Relaxed structures: I41/a SrZnF4(101) on Pnma MgB4(001)

2 cells of SrZnF4(101) on 3 of MgB4(001), with [010] along [100]; the film is strained by +2.9% and +0.8% in the plane and −1.7% along its normal. The learned potential PET-MAD placed the film on the substrate, for up to three pairs of terminations. DFT then relaxed up to 6 Å on each side of the interface, with the rest of the substrate held and the rest of the film rigid, and the same atoms of each slab alone.

The interface (144 B, 64 F, 36 Mg, 16 Sr and 16 Zn atoms), relaxed in r2SCAN+rVV10:
276
Lattice="0 5.4674 0 -13.1316 0 0 0 0 56" pbc="T T F"
B -9.852 1.112 7.541
B -5.475 1.112 7.541
B -1.098 1.112 7.541
Mg -12.049 5.264 7.463
Mg -7.672 5.264 7.463
Mg -3.294 5.264 7.463
B -9.851 2.818 7.753
B -5.474 2.818 7.753
B -1.097 2.818 7.753
B -12.859 1.961 8.121
B -11.223 1.961 8.12
B -8.482 1.961 8.121
B -6.846 1.961 8.12
B -4.105 1.961 8.121
B -2.468 1.961 8.12
B -10.703 3.457 9.073
B -9.001 3.457 9.073
B -6.325 3.457 9.073
B -4.624 3.457 9.073
B -1.948 3.457 9.073
B -0.247 3.457 9.073
Mg -9.85 0.227 9.643
Mg -5.473 0.227 9.643
Mg -1.095 0.227 9.643
B -12.041 2.44 9.732
B -7.664 2.44 9.732
B -3.286 2.44 9.732
B -12.041 4.262 9.73
B -7.663 4.262 9.73
B -3.286 4.262 9.73
B -12.041 1.515 11.184
B -7.663 1.515 11.184
B -3.286 1.515 11.184
B -12.039 5.162 11.221
B -7.662 5.162 11.221
B -3.285 5.162 11.221
Mg -9.846 2.982 11.3
Mg -5.468 2.982 11.3
Mg -1.091 2.982 11.3
B -10.689 0.724 11.852
B -9.013 0.723 11.852
B -6.312 0.724 11.852
B -4.636 0.723 11.852
B -1.935 0.724 11.852
B -0.259 0.723 11.852
B -12.877 4.737 12.784
B -11.197 4.737 12.784
B -8.5 4.737 12.784
B -6.82 4.737 12.784
B -4.123 4.737 12.784
B -2.443 4.737 12.784
Mg -12.037 2.49 13.346
Mg -7.66 2.49 13.346
Mg -3.283 2.49 13.346
B -9.849 0.286 13.413
B -5.471 0.286 13.413
B -1.094 0.286 13.413
B -9.849 3.94 13.447
B -5.471 3.94 13.447
B -1.094 3.94 13.447
B -9.849 1.206 14.891
B -5.471 1.206 14.891
B -1.094 1.206 14.891
B -9.849 3.02 14.925
B -5.471 3.02 14.925
B -1.094 3.02 14.925
Mg -12.037 5.224 14.991
Mg -7.66 5.224 14.991
Mg -3.283 5.224 14.991
B -12.877 2.004 15.553
B -11.197 2.004 15.553
B -8.5 2.004 15.553
B -6.82 2.004 15.553
B -4.123 2.004 15.553
B -2.443 2.004 15.553
B -10.689 3.464 16.481
B -9.009 3.464 16.481
B -6.311 3.464 16.481
B -4.632 3.464 16.481
B -1.934 3.464 16.481
B -0.254 3.464 16.481
Mg -9.849 0.244 17.043
Mg -5.471 0.244 17.043
Mg -1.094 0.244 17.043
B -12.037 2.448 17.109
B -7.66 2.448 17.109
B -3.283 2.448 17.109
B -12.037 4.261 17.143
B -7.66 4.261 17.143
B -3.283 4.261 17.143
B -12.037 1.527 18.587
B -7.66 1.527 18.587
B -3.283 1.527 18.587
B -12.037 5.181 18.621
B -7.66 5.181 18.621
B -3.283 5.181 18.621
Mg -9.849 2.977 18.688
Mg -5.471 2.977 18.688
Mg -1.094 2.977 18.688
B -10.689 0.73 19.25
B -9.009 0.73 19.25
B -6.311 0.73 19.25
B -4.632 0.73 19.25
B -1.934 0.73 19.25
B -0.254 0.73 19.25
B -12.877 4.737 20.177
B -11.197 4.737 20.177
B -8.5 4.737 20.177
B -6.82 4.737 20.177
B -4.123 4.737 20.177
B -2.443 4.737 20.177
Mg -12.037 2.49 20.739
Mg -7.66 2.49 20.739
Mg -3.283 2.49 20.739
B -9.849 0.286 20.806
B -5.471 0.286 20.806
B -1.094 0.286 20.806
B -9.849 3.94 20.84
B -5.471 3.94 20.84
B -1.094 3.94 20.84
B -9.849 1.206 22.284
B -5.471 1.206 22.284
B -1.094 1.206 22.284
B -9.849 3.02 22.318
B -5.471 3.02 22.318
B -1.094 3.02 22.318
Mg -12.037 5.224 22.384
Mg -7.66 5.224 22.384
Mg -3.283 5.224 22.384
B -12.877 2.004 22.946
B -11.197 2.004 22.946
B -8.5 2.004 22.946
B -6.82 2.004 22.946
B -4.123 2.004 22.946
B -2.443 2.004 22.946
B -10.68 3.441 23.896
B -9.009 3.441 23.908
B -1.927 3.442 23.898
B -6.312 3.454 23.879
B -4.63 3.461 23.864
B -0.25 3.452 23.865
Mg -1.108 0.24 24.423
Mg -9.812 0.234 24.482
Mg -5.535 0.24 24.463
B -12.023 2.426 24.491
B -7.66 2.428 24.519
B -3.296 2.447 24.494
B -12.04 4.243 24.544
B -3.27 4.26 24.534
B -7.657 4.253 24.562
B -12.007 1.536 25.971
B -7.675 1.531 26.008
B -3.321 1.555 25.956
B -12.025 5.165 26.01
B -3.314 5.21 25.98
Mg -5.441 2.968 26.075
Mg -0.766 2.998 26.141
B -7.672 5.167 26.052
Mg -9.916 2.954 26.259
B -10.692 0.718 26.64
B -4.649 0.713 26.628
B -1.95 0.828 26.563
B -0.235 0.788 26.571
B -9.014 0.7 26.671
B -6.332 0.723 26.671
B -12.869 4.765 27.605
B -11.216 4.802 27.623
B -4.124 4.764 27.559
B -2.501 4.771 27.648
B -8.518 4.759 27.728
B -6.867 4.777 27.661
B -1.12 0.141 27.84
B -9.869 0.337 28.21
B -5.458 0.312 28.181
Mg -3.095 2.474 28.181
B -5.47 4.017 28.17
B -1.127 3.995 28.154
Mg -7.327 2.408 28.277
B -9.943 4.01 28.318
Zn -9.926 2.113 29.36
F -5.484 3.297 29.439
Mg -12.249 3.448 29.473
F -3.128 1.929 29.982
Zn -4.775 0.666 30.073
F -7.875 2.375 30.064
F -13.032 1.995 30.437
F -12.683 4.545 30.929
F -3.874 4.759 31.216
F -10.277 1.913 31.348
Sr -1.746 3.464 31.417
Sr -8.286 0.538 31.535
F -5.867 1.103 31.631
Sr -12.162 0.789 32.483
Sr -5.544 3.368 32.531
F -10.037 4.766 32.572
F -3.397 2.253 32.722
F -1.439 5.405 32.866
F -7.92 2.443 32.998
F -0.48 2.61 33.33
F -7.178 5.022 33.452
Zn -2.978 0.671 33.722
Zn -9.455 3.35 33.729
F -4.253 4.767 34.125
F -10.766 2.021 34.158
F -5.498 2.04 34.581
F -12.09 4.865 34.565
Zn -6.766 0.665 34.995
Zn -0.155 3.448 35.033
F -2.603 1.54 35.387
F -9.169 4.274 35.387
F -8.303 1.511 35.787
F -1.737 4.245 35.787
Sr -10.657 0.636 36.188
F -12.809 2.002 36.204
Sr -4.091 3.37 36.188
F -6.243 4.735 36.204
F -5.823 2.018 37.344
F -12.389 4.752 37.344
Sr -1.411 0.655 37.363
Sr -7.977 3.389 37.363
F -10.332 2.515 37.763
F -3.767 5.249 37.763
F -2.9 2.486 38.165
F -9.465 5.22 38.165
Zn -5.303 0.618 38.556
Zn -11.868 3.351 38.556
F -0.03 1.99 38.975
F -6.596 4.724 38.975
F -7.848 2.036 39.403
F -1.282 4.77 39.403
Zn -9.137 0.673 39.826
Zn -2.571 3.406 39.826
F -4.977 1.54 40.215
F -11.543 4.274 40.215
F -10.677 1.511 40.614
F -4.111 4.245 40.614
Sr -13.031 0.636 41.015
F -2.052 2.002 41.031
Sr -6.465 3.37 41.015
F -8.618 4.735 41.031
Sr -3.785 0.655 42.19
F -8.197 2.018 42.172
Sr -10.351 3.389 42.19
F -1.631 4.752 42.172
F -12.707 2.515 42.591
F -6.141 5.249 42.591
F -5.274 2.486 42.993
F -11.84 5.22 42.993
Zn -7.677 0.618 43.383
Zn -1.111 3.351 43.383
F -2.365 1.956 43.771
F -8.931 4.689 43.771
F -10.236 1.962 44.167
F -3.671 4.696 44.167
Zn -11.643 0.734 44.65
Zn -5.077 3.468 44.65
F -7.288 1.542 45.037
F -0.723 4.276 45.037
F -0.045 1.55 45.415
F -6.611 4.283 45.415
Sr -2.35 0.527 45.79
Sr -8.915 3.261 45.79
F -4.331 2.122 45.852
F -10.897 4.856 45.852
F -10.909 2.034 46.847
F -4.344 4.768 46.847
Sr -6.29 0.734 47.132
Sr -12.856 3.468 47.132
F -1.853 2.074 47.509
F -8.419 4.807 47.509
Zn -9.983 0.496 47.664
F -8.437 1.819 47.705
Zn -3.417 3.23 47.664
F -1.871 4.552 47.705
F -4.862 2.286 48.436
F -11.428 5.019 48.436

The strained slab of I41/a SrZnF4(101) alone (64 F, 16 Sr and 16 Zn atoms), relaxed in r2SCAN+rVV10:
96
Lattice="0 5.4674 0 -13.1316 0 0 0 0 32" pbc="T T F"
F -3.022 1.789 6.76
F -9.589 4.523 6.761
Zn -4.452 0.825 7.522
F -12.553 2.247 7.497
Zn -11.019 3.558 7.522
F -5.987 4.982 7.497
F -5.998 1.991 7.694
F -12.564 4.725 7.693
Sr -8.138 0.597 8.082
Sr -1.572 3.331 8.082
F -10.08 2.047 8.352
F -3.514 4.78 8.352
F -10.056 4.706 9.35
Sr -12.071 0.806 9.409
F -3.49 1.973 9.351
Sr -5.505 3.54 9.409
F -7.808 2.523 9.767
F -1.242 5.256 9.768
F -0.55 2.527 10.169
F -7.116 5.261 10.168
Zn -2.782 0.596 10.541
Zn -9.348 3.33 10.541
F -10.751 2.101 11.034
F -4.186 4.835 11.034
F -5.469 2.097 11.406
F -12.035 4.831 11.406
Zn -6.715 0.714 11.83
Zn -0.149 3.447 11.83
F -2.577 1.554 12.199
F -9.143 4.288 12.199
F -8.277 1.525 12.598
F -1.711 4.259 12.598
Sr -10.631 0.65 13
F -12.783 2.016 13.016
Sr -4.065 3.384 13
F -6.217 4.75 13.016
Sr -1.385 0.669 14.175
F -5.797 2.032 14.156
Sr -7.951 3.403 14.175
F -12.363 4.766 14.156
F -10.306 2.529 14.575
F -3.741 5.263 14.575
F -2.874 2.5 14.977
F -9.44 5.234 14.977
Zn -5.277 0.632 15.368
Zn -11.842 3.366 15.368
F -0.004 2.004 15.787
F -6.57 4.738 15.787
F -7.822 2.051 16.215
F -1.256 4.784 16.215
Zn -9.111 0.687 16.638
Zn -2.545 3.421 16.638
F -4.952 1.554 17.027
F -11.517 4.288 17.027
F -10.651 1.525 17.426
F -4.085 4.259 17.426
Sr -13.005 0.65 17.827
F -2.026 2.016 17.843
Sr -6.44 3.384 17.827
F -8.592 4.75 17.843
Sr -3.76 0.669 19.002
F -8.171 2.032 18.984
Sr -10.325 3.403 19.002
F -1.605 4.766 18.984
F -12.681 2.529 19.403
F -6.115 5.263 19.403
F -5.248 2.5 19.805
F -11.814 5.234 19.805
Zn -7.651 0.632 20.195
Zn -1.085 3.366 20.195
F -2.339 1.97 20.583
F -8.905 4.703 20.583
F -10.21 1.976 20.979
F -3.645 4.71 20.979
Zn -11.617 0.748 21.462
Zn -5.051 3.482 21.462
F -7.263 1.557 21.849
F -0.697 4.29 21.849
F -0.019 1.564 22.227
F -6.585 4.297 22.227
Sr -2.324 0.541 22.602
Sr -8.89 3.275 22.602
F -4.305 2.136 22.664
F -10.871 4.87 22.664
F -10.884 2.048 23.659
F -4.318 4.782 23.659
Sr -6.264 0.748 23.944
Sr -12.83 3.482 23.944
F -1.828 2.088 24.321
F -8.393 4.822 24.321
Zn -9.957 0.51 24.476
F -8.411 1.833 24.517
Zn -3.391 3.244 24.476
F -1.845 4.567 24.517
F -4.837 2.3 25.248
F -11.402 5.034 25.248

The interface (144 B, 64 F, 36 Mg, 16 Sr and 16 Zn atoms), relaxed in r2SCAN+rVV10:
276
Lattice="0 5.4674 0 -13.1316 0 0 0 0 56" pbc="T T F"
B -10.646 3.407 7.625
B -9.058 3.407 7.618
B -6.269 3.407 7.625
B -4.681 3.407 7.618
B -1.892 3.407 7.625
B -0.304 3.407 7.618
Mg -9.844 0.262 7.906
Mg -5.467 0.262 7.906
Mg -1.089 0.262 7.906
B -12.041 4.269 8.082
B -7.664 4.269 8.082
B -3.287 4.269 8.082
B -12.042 2.529 8.156
B -7.665 2.529 8.156
B -3.288 2.529 8.156
B -12.042 1.495 9.514
B -7.664 1.495 9.514
B -3.287 1.495 9.514
B -12.041 5.174 9.575
B -7.663 5.174 9.575
B -3.286 5.174 9.575
Mg -9.836 2.933 9.759
Mg -5.459 2.933 9.759
Mg -1.082 2.933 9.759
B -10.69 0.696 10.205
B -9.014 0.695 10.206
B -6.313 0.696 10.205
B -4.636 0.695 10.206
B -1.935 0.696 10.205
B -0.259 0.695 10.206
B -12.875 4.727 11.147
B -11.201 4.728 11.147
B -8.498 4.727 11.147
B -6.824 4.728 11.147
B -4.121 4.727 11.147
B -2.446 4.728 11.147
Mg -12.031 2.452 11.696
Mg -7.654 2.452 11.696
Mg -3.276 2.452 11.696
B -9.85 0.293 11.781
B -5.473 0.293 11.781
B -1.096 0.293 11.781
B -9.849 3.953 11.839
B -5.472 3.953 11.839
B -1.095 3.953 11.839
B -9.849 1.206 13.267
B -5.471 1.206 13.267
B -1.094 1.206 13.267
B -9.849 3.02 13.302
B -5.471 3.02 13.302
B -1.094 3.02 13.302
Mg -12.037 5.224 13.368
Mg -7.66 5.224 13.368
Mg -3.283 5.224 13.368
B -12.877 2.004 13.93
B -11.197 2.004 13.93
B -8.5 2.004 13.93
B -6.82 2.004 13.93
B -4.123 2.004 13.93
B -2.443 2.004 13.93
B -10.689 3.464 14.857
B -9.009 3.464 14.857
B -6.311 3.464 14.857
B -4.632 3.464 14.857
B -1.934 3.464 14.857
B -0.254 3.464 14.857
Mg -9.849 0.244 15.42
Mg -5.471 0.244 15.42
Mg -1.094 0.244 15.42
B -12.037 2.448 15.486
B -7.66 2.448 15.486
B -3.283 2.448 15.486
B -12.037 4.261 15.52
B -7.66 4.261 15.52
B -3.283 4.261 15.52
B -12.037 1.527 16.964
B -7.66 1.527 16.964
B -3.283 1.527 16.964
B -12.037 5.181 16.998
B -7.66 5.181 16.998
B -3.283 5.181 16.998
Mg -9.849 2.977 17.064
Mg -5.471 2.977 17.064
Mg -1.094 2.977 17.064
B -10.689 0.73 17.627
B -9.009 0.73 17.627
B -6.311 0.73 17.627
B -4.632 0.73 17.627
B -1.934 0.73 17.627
B -0.254 0.73 17.627
B -12.877 4.737 18.554
B -11.197 4.737 18.554
B -8.5 4.737 18.554
B -6.82 4.737 18.554
B -4.123 4.737 18.554
B -2.443 4.737 18.554
Mg -12.037 2.49 19.116
Mg -7.66 2.49 19.116
Mg -3.283 2.49 19.116
B -9.849 0.286 19.183
B -5.471 0.286 19.183
B -1.094 0.286 19.183
B -9.849 3.94 19.217
B -5.471 3.94 19.217
B -1.094 3.94 19.217
B -9.849 1.206 20.66
B -5.471 1.206 20.66
B -1.094 1.206 20.66
B -9.849 3.02 20.695
B -5.471 3.02 20.695
B -1.094 3.02 20.695
Mg -12.037 5.224 20.761
Mg -7.66 5.224 20.761
Mg -3.283 5.224 20.761
B -12.877 2.004 21.323
B -11.197 2.004 21.323
B -8.5 2.004 21.323
B -6.82 2.004 21.323
B -4.123 2.004 21.323
B -2.443 2.004 21.323
B -10.689 3.464 22.25
B -9.009 3.464 22.25
B -6.311 3.464 22.25
B -4.632 3.464 22.25
B -1.934 3.464 22.25
B -0.254 3.464 22.25
Mg -9.849 0.244 22.813
Mg -5.471 0.244 22.813
Mg -1.094 0.244 22.813
B -12.037 2.448 22.879
B -7.66 2.448 22.879
B -3.283 2.448 22.879
B -12.037 4.261 22.913
B -7.66 4.261 22.913
B -3.283 4.261 22.913
B -12.042 1.509 24.314
B -7.659 1.523 24.357
B -3.28 1.538 24.37
B -12.039 5.193 24.374
B -7.66 5.17 24.404
B -3.287 5.189 24.404
Mg -9.708 2.999 24.499
Mg -5.463 3.018 24.454
Mg -1.178 2.964 24.473
B -10.686 0.74 25.008
B -8.999 0.72 25.021
B -6.304 0.718 24.995
B -4.633 0.732 25.004
B -1.939 0.726 25.044
B -0.256 0.725 25.029
B -11.206 4.776 25.944
B -12.867 4.762 25.963
B -8.483 4.756 26.019
B -6.819 4.757 25.978
B -4.125 4.778 25.985
B -2.465 4.758 26.004
Mg -12.008 2.572 26.304
B -1.084 0.228 26.6
B -9.854 0.288 26.561
B -5.478 0.351 26.571
Mg -7.411 2.347 26.568
Mg -3.479 2.495 26.581
B -1.085 3.94 26.582
B -9.88 3.995 26.628
B -5.468 3.971 26.639
B -9.817 1.294 27.935
B -1.217 2.862 27.886
B -1.222 1.137 28.054
B -5.516 1.27 28.078
B -9.886 3.032 28.06
B -5.459 3.078 28.157
B -12.84 1.891 28.311
B -11.318 2.111 28.418
Mg -7.137 4.855 28.428
Mg -3.747 5.161 28.489
B -2.472 2.005 28.631
B -8.551 2.252 28.563
Mg -11.633 4.737 28.603
B -6.83 2.155 28.847
B -4.186 2.1 28.875
Zn -9.197 0.821 29.946
Zn -1.563 3.611 29.863
F -13.095 4.743 29.948
F -6.851 2.046 30.351
F -3.233 4.803 30.424
F -10.631 4.922 30.399
F -7.765 4.884 30.384
F -4.214 2.078 30.457
Sr -5.606 3.916 31.272
Sr -12.283 1.149 31.402
F -1.173 2.638 31.515
F -9.712 1.612 31.616
Sr -2.969 1.179 32.415
Sr -9.537 3.901 32.426
F -0.888 5.354 32.537
F -5.414 0.447 32.683
F -7.261 2.98 32.781
F -11.86 3.02 32.858
F -4.281 3.138 33.162
F -11.163 0.115 33.333
Zn -6.925 1.266 33.566
Zn -0.299 3.849 33.598
F -8.197 5.359 33.934
F -1.615 2.536 34.106
F -9.435 2.555 34.481
F -2.931 5.367 34.475
Zn -10.674 1.147 34.881
Zn -4.074 3.902 34.931
F -6.514 2.012 35.273
F -13.08 4.746 35.273
F -12.214 1.983 35.672
F -5.648 4.717 35.672
Sr -1.437 1.108 36.073
F -3.589 2.474 36.09
Sr -8.002 3.842 36.073
F -10.155 5.208 36.09
Sr -5.322 1.127 37.249
F -9.734 2.49 37.23
Sr -11.888 3.861 37.249
F -3.168 5.224 37.23
F -7.678 0.254 37.649
F -1.112 2.987 37.649
F -0.245 0.224 38.051
F -6.811 2.958 38.051
Zn -9.214 1.09 38.441
Zn -2.648 3.824 38.441
F -3.941 2.462 38.861
F -10.507 5.196 38.861
F -11.76 2.509 39.288
F -5.194 5.242 39.288
Zn -13.049 1.145 39.711
Zn -6.483 3.879 39.711
F -8.889 2.012 40.1
F -2.323 4.746 40.1
F -1.457 1.983 40.5
F -8.023 4.717 40.5
Sr -3.811 1.108 40.901
F -5.963 2.474 40.917
Sr -10.377 3.842 40.901
F -12.529 5.208 40.917
Sr -7.697 1.127 42.076
F -12.109 2.49 42.058
Sr -1.131 3.861 42.076
F -5.543 5.224 42.058
F -10.052 0.254 42.476
F -3.487 2.987 42.476
F -2.62 0.224 42.878
F -9.185 2.958 42.878
Zn -11.588 1.09 43.269
Zn -5.023 3.824 43.269
F -6.276 2.428 43.656
F -12.842 5.161 43.656
F -1.016 2.434 44.052
F -7.582 5.168 44.052
Zn -2.423 1.206 44.535
Zn -8.989 3.94 44.535
F -11.2 2.014 44.923
F -4.634 4.748 44.923
F -3.957 2.022 45.301
F -10.522 4.755 45.301
Sr -6.261 0.999 45.675
F -8.242 2.594 45.737
Sr -12.827 3.733 45.675
F -1.677 5.328 45.737
F -1.689 2.506 46.733
F -8.255 5.24 46.733
Sr -10.202 1.206 47.017
Sr -3.636 3.94 47.017
F -5.765 2.546 47.394
F -12.331 5.279 47.394
Zn -0.763 0.968 47.549
Zn -7.329 3.702 47.549
F -12.348 2.291 47.59
F -5.782 5.025 47.59
F -2.208 0.024 48.322
F -8.774 2.758 48.322
